Relaxed structures: Fddd Sc2Te3(001) on F-43m InP(110)

1 cell of Sc2Te3(001) on 2 of InP(110), with [1-10] along [1-1-2]; the film is strained by +0.8% and +0.7% in the plane and −0.2% along its normal. The learned potential PET-MAD placed the film on the substrate, for up to three pairs of terminations. DFT then relaxed up to 6 Å on each side of the interface, with the rest of the substrate held and the rest of the film rigid, and the same atoms of each slab alone.

The strained slab of Fddd Sc2Te3(001) alone (16 Sc and 24 Te atoms), relaxed in r2SCAN+rVV10:
40
Lattice="4.162 5.886 0 -4.162 5.886 0 0 0 35.84" pbc="T T F"
Te -0.023 1.447 6.558
Te -0.007 6.955 6.558
Sc -0.015 4.201 7.062
Sc -2.096 7.144 8.596
Sc 2.067 7.144 8.589
Te -2.202 4.188 8.778
Te 2.171 4.213 8.779
Te 0.003 1.282 10.702
Te -0.034 7.119 10.702
Sc -0.016 4.201 10.779
Te -2.087 4.207 12.787
Te 2.052 4.195 12.787
Sc -2.095 7.142 12.805
Te -0.022 1.251 14.833
Sc -0.019 4.199 14.832
Te -0.003 7.147 14.832
Sc -0.016 10.086 14.839
Te -2.109 4.21 16.885
Te 2.074 4.192 16.884
Sc -2.094 7.144 16.862
Te -0.003 1.247 18.958
Te -0.03 7.155 18.955
Sc -0.013 10.086 18.976
Te -2.083 4.203 21.004
Te 2.057 4.195 21.005
Sc -2.096 7.143 21.005
Sc 2.064 7.14 21.006
Sc -0.015 10.083 23.032
Te -0.03 1.25 23.053
Te -0.005 7.148 23.055
Te -2.114 4.173 25.132
Te 2.084 4.231 25.134
Sc 2.067 7.144 25.059
Te 0.1 1.271 27.039
Te -0.127 7.132 27.041
Sc -0.013 4.204 27.248
Sc -0.016 10.088 27.248
Sc 2.066 7.15 28.736
Te -2.087 4.024 29.281
Te 2.057 4.384 29.279
